Relaxed structures from a DFT study of an adatom of Ti on free-standing monolayer 2H-WSe2

They can include metastable forms and reference structures, such as a clean host or a free molecule. Learned potentials proposed many of the starting structures, and made any amorphous part.

A slab (Se72TiW36, charge +2, net moment 2 μB), relaxed in r2SCAN+rVV10:
109
Lattice="19.7951 0 0 -9.8975 17.143 0 0 0 19" pbc="T T F"
Se 6.598 1.908 7.042
Se 9.898 1.907 7.031
Se 13.198 1.908 7.042
Se 4.952 4.759 7.042
Se 8.249 4.762 7.03
Se 11.547 4.762 7.03
Se 14.844 4.759 7.042
Se -3.301 7.616 7.034
Se 0 7.61 7.04
Se 3.302 7.616 7.034
Se 6.601 7.617 7.031
Se 9.898 7.618 7.03
Se 13.195 7.617 7.031
Se -4.952 10.475 7.034
Se -1.651 10.475 7.031
Se 1.652 10.475 7.031
Se 4.953 10.475 7.034
Se 8.252 10.475 7.042
Se 11.544 10.475 7.042
Se -3.306 13.337 7.04
Se 0 13.335 7.031
Se 3.307 13.337 7.04
Se -1.65 16.194 7.034
Se 1.651 16.194 7.034
Se 0 1.903 7.104
Se 3.303 1.907 7.06
Se 16.493 1.907 7.06
Se -1.654 4.754 7.056
Se 1.655 4.754 7.056
Se -6.607 13.333 7.056
Se 6.607 13.333 7.056
Se 9.898 13.329 7.06
Se -8.249 16.191 7.104
Se -4.952 16.198 7.056
Se 4.953 16.198 7.056
Se 8.25 16.191 7.104
W 3.324 0.022 8.743
W 6.609 0.004 8.711
W 9.898 0.003 8.699
W 13.187 0.004 8.711
W 16.472 0.022 8.743
W 1.681 2.867 8.743
W 4.958 2.862 8.721
W 8.253 2.861 8.701
W 11.543 2.861 8.701
W 14.838 2.862 8.721
W 18.115 2.867 8.743
W 0 5.711 8.718
W 3.309 5.72 8.711
W 6.605 5.715 8.701
W 9.898 5.714 8.697
W 13.191 5.715 8.701
W 16.487 5.72 8.711
W -1.652 8.571 8.7
W 1.652 8.571 8.7
W 4.952 8.569 8.699
W 8.25 8.565 8.701
W 11.546 8.565 8.701
W 14.844 8.569 8.699
W -3.3 11.427 8.7
W 0 11.428 8.696
W 3.301 11.426 8.7
W 6.598 11.418 8.711
W 9.898 11.418 8.721
W 13.198 11.418 8.711
W -4.951 14.287 8.718
W -1.648 14.288 8.7
W 1.649 14.288 8.7
W 4.952 14.287 8.718
W 8.255 14.253 8.743
W 11.541 14.253 8.743
W 0.001 0 8.767
Se 3.333 1.924 10.41
Se 6.619 1.91 10.377
Se 9.898 1.907 10.367
Se 13.177 1.91 10.377
Se 16.463 1.924 10.41
Se 0 1.977 10.397
Se -1.665 4.795 10.389
Se 1.666 4.795 10.389
Se 4.964 4.776 10.377
Se 8.254 4.765 10.368
Se 11.542 4.765 10.368
Se 14.832 4.776 10.377
Se -3.303 7.629 10.37
Se 0 7.629 10.37
Se 3.304 7.629 10.37
Se 6.601 7.618 10.368
Se 9.898 7.612 10.368
Se 13.195 7.618 10.368
Se -4.941 10.467 10.37
Se -1.647 10.477 10.364
Se 1.648 10.477 10.364
Se 4.942 10.467 10.37
Se 8.243 10.456 10.377
Se 11.553 10.456 10.377
Se -6.577 13.303 10.389
Se -3.29 13.328 10.37
Se 0 13.331 10.364
Se 3.29 13.328 10.37
Se 6.578 13.303 10.389
Se 9.898 13.295 10.41
Se -8.185 16.154 10.397
Se -4.911 16.187 10.389
Se -1.638 16.189 10.37
Se 1.639 16.189 10.37
Se 4.912 16.187 10.389
Se 8.186 16.154 10.397
Ti 0 0 11.97

A slab (Se72TiW36, net moment 4 μB), relaxed in r2SCAN+rVV10:
109
Lattice="19.7951 0 0 -9.8975 17.143 0 0 0 19" pbc="T T F"
Se 0.001 1.891 7.044
Se 3.299 1.902 7.008
Se 6.595 1.905 6.996
Se 9.898 1.904 6.988
Se 13.202 1.904 6.995
Se 16.498 1.902 7.005
Se -1.65 4.753 6.999
Se 1.651 4.752 7
Se 4.949 4.755 6.991
Se 8.248 4.759 6.984
Se 11.548 4.759 6.983
Se 14.847 4.756 6.99
Se -3.299 7.618 6.983
Se 0 7.613 6.988
Se 3.299 7.617 6.984
Se 6.598 7.616 6.98
Se 9.898 7.616 6.979
Se 13.197 7.617 6.98
Se -4.949 10.478 6.982
Se -1.65 10.478 6.984
Se 1.65 10.478 6.984
Se 4.949 10.477 6.983
Se 8.249 10.475 6.982
Se 11.545 10.475 6.982
Se -6.603 13.339 6.994
Se -3.304 13.34 6.991
Se 0.001 13.337 6.988
Se 3.305 13.34 6.991
Se 6.604 13.339 6.995
Se 9.897 13.33 6.987
Se -8.268 16.203 7.044
Se -4.962 16.199 7.009
Se -1.652 16.193 6.991
Se 1.653 16.192 6.991
Se 4.964 16.199 7.009
Se 8.27 16.205 7.045
W 6.601 5.714 8.65
W 9.898 5.714 8.647
W 13.195 5.715 8.649
W -4.95 8.572 8.646
W -1.65 8.573 8.649
W 1.65 8.573 8.649
W 4.95 8.571 8.646
W 8.248 8.567 8.645
W 11.547 8.568 8.644
W -3.3 11.429 8.65
W 0 11.43 8.649
W 3.299 11.429 8.65
W 6.599 11.423 8.65
W 13.196 11.424 8.65
W 0.003 0.015 8.733
W 3.301 0.017 8.689
W 6.602 0.002 8.662
W 9.898 0 8.655
W 13.195 0.001 8.661
W 16.496 0.02 8.687
W 1.667 2.863 8.682
W 4.951 2.859 8.667
W 8.25 2.858 8.654
W 11.546 2.858 8.653
W 14.846 2.859 8.665
W 18.128 2.863 8.679
W 0 5.713 8.662
W 3.305 5.718 8.655
W 16.491 5.719 8.654
W 9.897 11.423 8.651
W -4.952 14.286 8.664
W -1.649 14.287 8.655
W 1.651 14.287 8.655
W 4.953 14.287 8.664
W 8.262 14.262 8.665
W 11.534 14.261 8.664
Se 6.607 1.909 10.326
Se 9.899 1.906 10.32
Se 13.19 1.909 10.325
Se -1.661 4.786 10.331
Se 1.661 4.786 10.332
Se 4.957 4.77 10.323
Se 8.251 4.765 10.315
Se 11.546 4.765 10.315
Se 14.84 4.77 10.321
Se -3.302 7.626 10.314
Se 0 7.626 10.317
Se 3.302 7.626 10.315
Se 6.6 7.62 10.312
Se 9.898 7.617 10.31
Se 13.195 7.62 10.312
Se -4.948 10.473 10.313
Se -1.65 10.477 10.314
Se 1.649 10.477 10.314
Se 4.948 10.473 10.313
Se 8.248 10.466 10.314
Se 11.547 10.467 10.313
Se -6.594 13.316 10.325
Se -3.297 13.33 10.32
Se 0.001 13.332 10.318
Se 3.298 13.33 10.32
Se 6.595 13.316 10.325
Se 9.898 13.308 10.342
Se -4.933 16.189 10.335
Se -1.644 16.189 10.322
Se 1.646 16.189 10.322
Se 4.935 16.189 10.334
Se 3.314 1.917 10.358
Se 16.482 1.918 10.357
Se -0.001 2.017 10.407
Se -8.211 16.148 10.379
Se 8.214 16.151 10.378
Ti 0.005 0.048 12.021

A slab (Se72TiW36, net moment 4 μB), relaxed in r2SCAN+rVV10:
109
Lattice="19.7951 0 0 -9.8975 17.143 0 0 0 19" pbc="T T F"
Se 0.001 1.912 6.805
Se 3.304 1.903 6.814
Se 6.6 1.905 6.818
Se 9.899 1.905 6.818
Se 13.197 1.904 6.819
Se 16.493 1.902 6.815
Se -1.65 4.76 6.819
Se 1.651 4.76 6.819
Se 4.95 4.762 6.818
Se 8.249 4.761 6.818
Se 11.547 4.761 6.818
Se 14.846 4.762 6.818
Se -3.299 7.619 6.819
Se 0 7.619 6.819
Se 3.299 7.618 6.819
Se 6.598 7.617 6.818
Se 9.898 7.617 6.819
Se 13.197 7.618 6.818
Se -4.95 10.476 6.819
Se -1.65 10.476 6.819
Se 1.649 10.476 6.819
Se 4.95 10.475 6.82
Se 8.25 10.472 6.815
Se 11.543 10.473 6.815
Se -6.591 13.329 6.805
Se -3.299 13.334 6.819
Se 0.001 13.333 6.819
Se 3.3 13.334 6.82
Se 6.591 13.328 6.805
Se 9.897 13.329 6.805
Se -8.245 16.191 6.803
Se -4.947 16.194 6.815
Se -1.648 16.19 6.818
Se 1.65 16.19 6.818
Se 4.949 16.194 6.816
Se 8.246 16.191 6.803
W 0 0.009 8.462
W 3.301 0.001 8.477
W 6.601 -0.001 8.483
W 9.898 0 8.484
W 13.196 -0.001 8.483
W 16.496 0 8.478
W 1.651 2.851 8.48
W 4.951 2.858 8.482
W 8.25 2.857 8.484
W 11.548 2.857 8.484
W 14.847 2.858 8.483
W 18.146 2.851 8.48
W -3.3 5.713 8.483
W 0 5.713 8.483
W 3.3 5.713 8.483
W 6.6 5.713 8.484
W 9.898 5.713 8.484
W 13.197 5.713 8.484
W -4.949 8.57 8.484
W -1.65 8.571 8.484
W 1.649 8.571 8.484
W 4.95 8.57 8.484
W 8.246 8.569 8.483
W 11.548 8.57 8.483
W -3.299 11.429 8.483
W 0 11.428 8.484
W 3.299 11.428 8.484
W 6.603 11.43 8.481
W 9.897 11.425 8.478
W 13.191 11.431 8.481
W -8.239 14.28 8.463
W -4.953 14.287 8.48
W -1.649 14.286 8.484
W 1.65 14.287 8.484
W 4.954 14.287 8.481
W 8.238 14.28 8.464
Se 0.001 1.901 10.149
Se 3.302 1.904 10.148
Se 6.6 1.904 10.148
Se 9.899 1.905 10.149
Se 13.198 1.904 10.148
Se 16.495 1.903 10.148
Se -1.649 4.757 10.146
Se 1.65 4.757 10.145
Se 4.95 4.761 10.149
Se 8.249 4.761 10.149
Se 11.547 4.761 10.149
Se 14.846 4.761 10.149
Se -3.299 7.618 10.149
Se 0 7.618 10.149
Se 3.299 7.618 10.148
Se 6.598 7.617 10.15
Se 9.898 7.618 10.148
Se 13.197 7.618 10.149
Se -4.952 10.478 10.146
Se -1.65 10.476 10.149
Se 1.65 10.476 10.149
Se 4.952 10.477 10.146
Se 8.249 10.473 10.149
Se 11.545 10.474 10.149
Se -6.601 13.334 10.15
Se -3.302 13.335 10.146
Se 0 13.333 10.149
Se 3.303 13.335 10.147
Se 9.898 13.36 10.145
Se -8.271 16.177 10.144
Se -4.948 16.192 10.147
Se -1.649 16.191 10.149
Se 1.65 16.191 10.15
Se 4.95 16.192 10.148
Se 8.273 16.176 10.146
Se 6.601 13.333 10.151
Ti 9.907 15.25 12.197

A slab (Se72TiW36, net moment 2 μB), relaxed in r2SCAN+rVV10:
109
Lattice="19.7951 0 0 -9.8975 17.143 0 0 0 19" pbc="T T F"
Se 3.322 1.917 7.038
Se 6.607 1.909 7.036
Se 9.904 1.906 7.027
Se 13.203 1.905 7.039
Se 1.652 4.756 7.041
Se 4.957 4.766 7.035
Se 8.254 4.765 7.025
Se 11.552 4.763 7.028
Se 14.85 4.753 7.043
Se -3.298 7.614 7.033
Se -0.001 7.609 7.037
Se 3.3 7.617 7.029
Se 6.603 7.623 7.027
Se 9.901 7.622 7.029
Se 13.198 7.62 7.029
Se -4.952 10.479 7.033
Se -1.653 10.474 7.028
Se 1.648 10.474 7.028
Se 4.947 10.476 7.028
Se 8.252 10.481 7.039
Se 11.541 10.484 7.043
Se -3.309 13.338 7.038
Se -0.002 13.333 7.028
Se 3.302 13.335 7.034
Se -4.953 16.194 7.041
Se -1.651 16.191 7.029
Se 1.649 16.189 7.028
Se 0.017 1.859 7.138
Se 16.499 1.897 7.055
Se -1.646 4.739 7.055
Se -6.616 13.347 7.056
Se 6.606 13.337 7.059
Se 9.893 13.34 7.056
Se -8.279 16.228 7.139
Se 4.956 16.194 7.059
Se 8.241 16.186 7.08
W 9.899 0.001 8.692
W 13.181 0 8.703
W 16.49 0.01 8.74
W 3.36 0.057 8.727
W 1.73 2.881 8.726
W 4.963 2.865 8.707
W 8.26 2.863 8.693
W 11.547 2.86 8.696
W 14.847 2.851 8.716
W 18.113 2.852 8.737
W -3.301 5.716 8.705
W 0.004 5.709 8.713
W 3.301 5.72 8.7
W 6.61 5.721 8.693
W 9.9 5.715 8.692
W 13.196 5.718 8.697
W -1.65 8.572 8.696
W 1.65 8.571 8.694
W 4.951 8.572 8.692
W 8.251 8.57 8.696
W 11.55 8.568 8.697
W 14.844 8.57 8.695
W -6.598 11.426 8.705
W -3.298 11.428 8.696
W -0.004 11.426 8.692
W 3.297 11.427 8.695
W 6.591 11.414 8.703
W 9.892 11.431 8.716
W -4.952 14.291 8.714
W -1.65 14.286 8.695
W 1.648 14.284 8.695
W 4.94 14.28 8.715
W 8.254 14.275 8.74
W 11.527 14.26 8.738
W -3.294 17.141 8.7
W 9.803 17.089 8.819
Se 3.349 1.933 10.408
Se 6.622 1.911 10.363
Se 9.901 1.905 10.359
Se 13.183 1.905 10.369
Se 16.474 1.913 10.413
Se 0.023 1.988 10.41
Se -1.658 4.779 10.38
Se 1.666 4.791 10.385
Se 4.966 4.778 10.363
Se 8.255 4.766 10.359
Se 11.547 4.764 10.36
Se 14.84 4.768 10.368
Se -3.3 7.625 10.363
Se 0.001 7.626 10.363
Se 3.303 7.625 10.359
Se 6.601 7.621 10.359
Se 9.9 7.616 10.36
Se 13.198 7.62 10.363
Se -4.944 10.472 10.363
Se -1.649 10.476 10.36
Se 1.646 10.475 10.357
Se 4.939 10.467 10.363
Se 8.242 10.463 10.37
Se 11.549 10.467 10.368
Se -6.588 13.317 10.38
Se -3.293 13.33 10.364
Se -0.002 13.33 10.358
Se 3.285 13.325 10.367
Se 6.576 13.302 10.378
Se 9.893 13.31 10.413
Se -8.166 16.17 10.41
Se -4.916 16.19 10.386
Se -1.642 16.19 10.36
Se 1.637 16.186 10.363
Se 4.911 16.186 10.377
Se 8.111 16.111 10.496
Ti 9.883 17.137 11.975

A slab (Se72TiW36, charge +1, net moment 3 μB), relaxed in r2SCAN+rVV10:
109
Lattice="19.7951 0 0 -9.8975 17.143 0 0 0 19" pbc="T T F"
Se 3.301 1.906 7.008
Se 6.596 1.907 6.993
Se 9.898 1.906 6.983
Se 13.199 1.907 6.993
Se 16.495 1.905 7.008
Se -1.651 4.751 7.006
Se 1.651 4.751 7.006
Se 4.95 4.758 6.993
Se 8.249 4.762 6.982
Se 11.547 4.762 6.982
Se 14.845 4.758 6.993
Se -3.3 7.616 6.985
Se 0.001 7.61 6.991
Se 3.301 7.616 6.985
Se 6.6 7.618 6.983
Se 9.898 7.618 6.982
Se 13.195 7.618 6.983
Se -4.951 10.476 6.985
Se -1.65 10.475 6.983
Se 1.651 10.475 6.983
Se 4.952 10.477 6.985
Se 8.252 10.477 6.993
Se 11.544 10.477 6.993
Se -6.608 13.337 7.006
Se -3.306 13.337 6.99
Se 0 13.335 6.983
Se 3.307 13.338 6.99
Se 6.608 13.337 7.006
Se 9.898 13.331 7.008
Se -4.957 16.197 7.006
Se -1.651 16.192 6.985
Se 1.652 16.192 6.985
Se 4.958 16.197 7.006
Se 0.001 1.883 7.063
Se -8.266 16.201 7.062
Se 8.267 16.201 7.062
W 9.898 0.002 8.649
W 9.898 5.714 8.648
W 4.951 8.57 8.649
W 14.845 8.57 8.649
W 0 11.428 8.647
W 3.316 0.023 8.689
W 6.606 0.003 8.659
W 13.19 0.003 8.659
W 16.479 0.022 8.689
W 1.678 2.86 8.689
W 4.955 2.86 8.669
W 8.251 2.86 8.651
W 11.544 2.86 8.651
W 14.841 2.86 8.669
W 18.118 2.86 8.689
W 0 5.712 8.668
W 3.306 5.719 8.659
W 6.603 5.715 8.651
W 13.193 5.715 8.651
W 16.49 5.719 8.659
W -1.651 8.571 8.65
W 1.651 8.571 8.65
W 8.25 8.567 8.651
W 11.546 8.567 8.651
W -3.3 11.427 8.65
W 3.3 11.427 8.65
W 6.598 11.421 8.659
W 9.898 11.422 8.669
W 13.198 11.421 8.659
W -4.95 14.287 8.667
W -1.649 14.287 8.65
W 1.649 14.287 8.65
W 4.951 14.287 8.668
W 8.259 14.26 8.689
W 11.537 14.26 8.689
W 0 0 8.753
Se 6.613 1.908 10.325
Se 9.898 1.906 10.317
Se 13.182 1.908 10.325
Se -1.663 4.787 10.336
Se 1.664 4.787 10.336
Se 4.96 4.772 10.325
Se 8.252 4.764 10.317
Se 11.544 4.764 10.317
Se 14.836 4.772 10.325
Se -3.302 7.626 10.318
Se 0 7.627 10.32
Se 3.303 7.627 10.319
Se 6.6 7.618 10.317
Se 9.898 7.614 10.317
Se 13.196 7.618 10.317
Se -4.943 10.469 10.318
Se -1.648 10.477 10.314
Se 1.649 10.477 10.314
Se 4.944 10.47 10.318
Se 8.245 10.461 10.325
Se 11.551 10.461 10.325
Se -6.583 13.309 10.335
Se -3.291 13.329 10.32
Se 0 13.331 10.314
Se 3.292 13.329 10.32
Se 6.584 13.309 10.335
Se -4.92 16.19 10.335
Se -1.641 16.189 10.318
Se 1.642 16.189 10.318
Se 4.921 16.19 10.335
Se 3.325 1.919 10.36
Se 16.471 1.919 10.36
Se 0 1.987 10.375
Se 9.898 13.304 10.359
Se -8.177 16.149 10.374
Se 8.177 16.149 10.373
Ti 9.897 17.14 12.018

A slab (Se72TiW36, charge +1, net moment 3 μB), relaxed in r2SCAN+rVV10:
109
Lattice="19.7951 0 0 -9.8975 17.143 0 0 0 19" pbc="T T F"
Se 0.014 1.912 6.902
Se 3.304 1.91 6.91
Se 6.601 1.906 6.91
Se 9.897 1.906 6.91
Se 13.193 1.91 6.911
Se 16.483 1.913 6.903
Se -1.65 4.777 6.894
Se 1.656 4.762 6.911
Se 4.951 4.763 6.912
Se 8.248 4.763 6.91
Se 11.545 4.763 6.913
Se 14.839 4.763 6.911
Se -3.302 7.62 6.91
Se 0.003 7.62 6.91
Se 3.302 7.619 6.91
Se 6.6 7.618 6.911
Se 9.896 7.618 6.911
Se 13.194 7.619 6.91
Se -4.949 10.475 6.909
Se -1.649 10.476 6.908
Se 1.65 10.476 6.909
Se 4.949 10.474 6.911
Se 8.248 10.474 6.912
Se 11.546 10.474 6.91
Se -6.597 13.33 6.909
Se -3.298 13.333 6.908
Se 0.001 13.333 6.908
Se 3.299 13.331 6.91
Se 6.601 13.327 6.911
Se 9.896 13.326 6.911
Se -8.233 16.182 6.893
Se -4.946 16.192 6.909
Se -1.649 16.191 6.909
Se 1.648 16.192 6.91
Se 4.936 16.182 6.894
Se 8.249 16.175 6.902
W -1.649 2.877 8.547
W -9.879 17.132 8.547
W 6.583 17.132 8.546
W 3.299 0.001 8.573
W 6.6 0.001 8.575
W 9.897 0.001 8.576
W 13.199 0.001 8.574
W 1.665 2.864 8.581
W 4.953 2.858 8.578
W 8.248 2.859 8.576
W 11.544 2.857 8.579
W 14.832 2.865 8.582
W -3.3 5.713 8.574
W 0 5.713 8.573
W 3.302 5.716 8.578
W 6.6 5.715 8.577
W 9.896 5.715 8.578
W 13.194 5.717 8.579
W -1.649 8.571 8.574
W 1.652 8.571 8.576
W 4.95 8.57 8.577
W 8.248 8.57 8.578
W 11.545 8.57 8.577
W 14.844 8.571 8.576
W -6.599 11.426 8.576
W -3.299 11.428 8.574
W 0.001 11.428 8.575
W 3.3 11.427 8.576
W 6.598 11.425 8.579
W 9.898 11.424 8.578
W -8.248 14.285 8.573
W -4.948 14.285 8.574
W -1.649 14.286 8.574
W 1.65 14.286 8.574
W 4.95 14.286 8.574
W 8.249 14.27 8.582
Se -0.012 1.897 10.217
Se 3.311 1.903 10.244
Se 6.602 1.904 10.243
Se 9.894 1.904 10.243
Se 13.187 1.903 10.244
Se 16.51 1.897 10.216
Se -1.65 4.763 10.235
Se 1.654 4.771 10.244
Se 4.952 4.763 10.244
Se 8.248 4.762 10.243
Se 11.544 4.763 10.244
Se 14.842 4.772 10.245
Se -3.3 7.62 10.239
Se 0 7.62 10.239
Se 3.301 7.621 10.243
Se 6.599 7.618 10.244
Se 9.897 7.619 10.244
Se 13.195 7.622 10.244
Se -4.948 10.476 10.241
Se -1.649 10.476 10.24
Se 1.649 10.476 10.241
Se 4.947 10.473 10.243
Se 8.248 10.472 10.245
Se 11.549 10.473 10.243
Se -6.597 13.332 10.239
Se -3.298 13.333 10.24
Se 0.001 13.333 10.24
Se 3.299 13.333 10.239
Se 6.593 13.325 10.244
Se 9.905 13.324 10.243
Se -8.245 16.189 10.235
Se -4.947 16.19 10.238
Se -1.649 16.19 10.241
Se 1.649 16.191 10.239
Se 4.949 16.189 10.235
Se 8.249 16.205 10.217
Ti 18.146 0.951 12.107

A slab (Se72TiW36, charge +1, net moment 1 μB), relaxed in r2SCAN+rVV10:
109
Lattice="19.7951 0 0 -9.8975 17.143 0 0 0 19" pbc="T T F"
Se 6.598 1.906 7.047
Se 9.899 1.906 7.039
Se 13.199 1.906 7.047
Se 4.951 4.758 7.046
Se 8.249 4.761 7.036
Se 11.548 4.76 7.036
Se 14.846 4.757 7.047
Se -3.299 7.616 7.038
Se 0.001 7.612 7.043
Se 3.301 7.616 7.037
Se 6.601 7.617 7.034
Se 9.899 7.616 7.034
Se 13.196 7.617 7.035
Se -4.949 10.475 7.038
Se -1.65 10.476 7.036
Se 1.651 10.476 7.036
Se 4.951 10.475 7.037
Se 8.252 10.475 7.042
Se 11.545 10.475 7.043
Se -3.305 13.338 7.044
Se 0.001 13.335 7.037
Se 3.306 13.338 7.044
Se -1.65 16.192 7.04
Se 1.651 16.192 7.04
Se 0.001 1.892 7.109
Se 3.303 1.91 7.058
Se 16.494 1.91 7.06
Se -1.65 4.753 7.057
Se 1.652 4.753 7.056
Se -6.602 13.334 7.055
Se 6.604 13.333 7.054
Se 9.899 13.332 7.052
Se -8.257 16.195 7.104
Se -4.956 16.199 7.06
Se 4.957 16.199 7.06
Se 8.258 16.195 7.103
W 3.312 0.031 8.735
W 6.607 0.002 8.713
W 9.898 0.001 8.705
W 13.189 0.002 8.713
W 16.483 0.029 8.736
W 1.678 2.866 8.739
W 4.956 2.86 8.722
W 8.251 2.86 8.706
W 11.545 2.86 8.706
W 14.841 2.859 8.723
W 18.12 2.866 8.741
W 0.001 5.713 8.719
W 3.306 5.719 8.711
W 6.604 5.716 8.704
W 9.898 5.713 8.701
W 13.193 5.715 8.705
W 16.491 5.719 8.712
W -1.65 8.572 8.703
W 1.652 8.572 8.703
W 4.952 8.569 8.701
W 8.25 8.566 8.702
W 11.547 8.566 8.702
W 14.845 8.569 8.702
W -3.299 11.428 8.704
W 0.001 11.428 8.701
W 3.3 11.427 8.703
W 6.599 11.419 8.709
W 9.898 11.425 8.717
W 13.198 11.419 8.71
W -4.951 14.285 8.719
W -1.648 14.288 8.705
W 1.65 14.287 8.705
W 4.953 14.285 8.719
W 8.256 14.252 8.736
W 11.54 14.253 8.737
W -9.897 17.14 8.781
Se 3.324 1.922 10.412
Se 6.614 1.907 10.379
Se 9.898 1.906 10.371
Se 13.183 1.907 10.38
Se 16.473 1.921 10.412
Se -1.661 4.79 10.389
Se 1.663 4.789 10.388
Se 4.96 4.773 10.377
Se 8.253 4.764 10.37
Se 11.544 4.764 10.371
Se 14.836 4.773 10.378
Se -3.301 7.627 10.371
Se 0.001 7.628 10.372
Se 3.303 7.627 10.371
Se 6.601 7.619 10.369
Se 9.898 7.615 10.368
Se 13.196 7.619 10.369
Se -4.943 10.469 10.371
Se -1.647 10.477 10.368
Se 1.649 10.477 10.368
Se 4.945 10.468 10.37
Se 8.247 10.462 10.374
Se 11.55 10.462 10.375
Se -6.582 13.306 10.387
Se -3.292 13.33 10.373
Se 0.001 13.331 10.369
Se 3.294 13.329 10.373
Se 6.584 13.305 10.386
Se 9.898 13.307 10.408
Se -8.199 16.142 10.41
Se 8.199 16.14 10.407
Se -4.926 16.192 10.385
Se -1.641 16.189 10.375
Se 1.642 16.188 10.375
Se 4.927 16.191 10.385
Se 0.001 2.009 10.455
Ti 9.894 17.122 11.966

A slab (Se72TiW36, charge +1, net moment 5 μB), relaxed in r2SCAN+rVV10:
109
Lattice="19.7951 0 0 -9.8975 17.143 0 0 0 19" pbc="T T F"
Se 6.588 1.902 7.039
Se 9.891 1.904 7.025
Se 13.199 1.906 7.032
Se 16.491 1.902 7.037
Se -1.647 4.756 7.039
Se 4.942 4.754 7.039
Se 8.245 4.759 7.025
Se 11.543 4.757 7.021
Se 14.842 4.759 7.027
Se -3.299 7.615 7.022
Se 0 7.614 7.03
Se 3.3 7.617 7.028
Se 6.595 7.612 7.025
Se 9.893 7.617 7.021
Se 13.197 7.618 7.018
Se -4.951 10.477 7.022
Se -1.646 10.477 7.022
Se 1.652 10.474 7.026
Se 4.949 10.478 7.028
Se 8.251 10.476 7.032
Se 11.543 10.472 7.027
Se -6.601 13.336 7.038
Se -3.304 13.335 7.03
Se 0 13.336 7.026
Se 3.311 13.339 7.034
Se 6.61 13.339 7.047
Se 9.894 13.329 7.036
Se -1.65 16.191 7.028
Se 1.652 16.189 7.028
Se 4.961 16.198 7.047
Se -0.007 1.885 7.1
Se 3.295 1.901 7.057
Se 1.648 4.742 7.054
Se -8.269 16.192 7.101
Se -4.966 16.198 7.054
Se 8.284 16.21 7.117
W 3.3 0.016 8.74
W 9.9 0.001 8.693
W 13.19 0.002 8.7
W 16.479 0.034 8.725
W 1.665 2.849 8.739
W 4.949 2.857 8.716
W 8.245 2.858 8.695
W 11.541 2.855 8.691
W 14.846 2.862 8.703
W 18.106 2.867 8.718
W -0.001 5.717 8.708
W 3.3 5.722 8.703
W 6.599 5.71 8.695
W 9.898 5.714 8.688
W 13.188 5.717 8.688
W 16.49 5.715 8.694
W -4.949 8.571 8.686
W -1.652 8.574 8.69
W 1.65 8.569 8.694
W 4.951 8.572 8.693
W 8.244 8.565 8.691
W 11.547 8.561 8.688
W -3.297 11.424 8.69
W 0.003 11.43 8.69
W 3.298 11.429 8.695
W 6.598 11.42 8.7
W 9.902 11.425 8.703
W 13.195 11.421 8.694
W 11.536 14.243 8.717
W -4.947 14.282 8.709
W -1.651 14.286 8.694
W 1.651 14.283 8.695
W 4.956 14.289 8.711
W 8.269 14.25 8.724
W -3.291 17.138 8.703
W 0.031 0.02 8.804
Se 3.317 1.914 10.414
Se 6.608 1.902 10.37
Se 9.895 1.905 10.36
Se 13.187 1.91 10.362
Se 16.472 1.922 10.402
Se -1.663 4.787 10.374
Se 1.657 4.784 10.378
Se 4.952 4.771 10.37
Se 8.252 4.763 10.359
Se 11.543 4.761 10.355
Se 14.833 4.773 10.361
Se -3.303 7.623 10.355
Se -0.004 7.63 10.363
Se 3.302 7.628 10.364
Se 6.598 7.615 10.36
Se 9.896 7.615 10.355
Se 13.198 7.618 10.354
Se -4.947 10.47 10.355
Se -1.647 10.477 10.356
Se 1.649 10.475 10.359
Se 4.944 10.473 10.362
Se 8.249 10.463 10.362
Se 11.55 10.458 10.361
Se -6.583 13.307 10.374
Se -3.292 13.324 10.363
Se -0.001 13.332 10.359
Se 3.297 13.331 10.365
Se 6.592 13.312 10.377
Se 9.901 13.302 10.401
Se -4.926 16.186 10.378
Se -1.639 16.187 10.364
Se 1.645 16.187 10.362
Se 4.928 16.195 10.377
Se 8.197 16.159 10.43
Se -0.024 2.016 10.465
Se -8.167 16.114 10.462
Ti 0.053 0.033 11.982
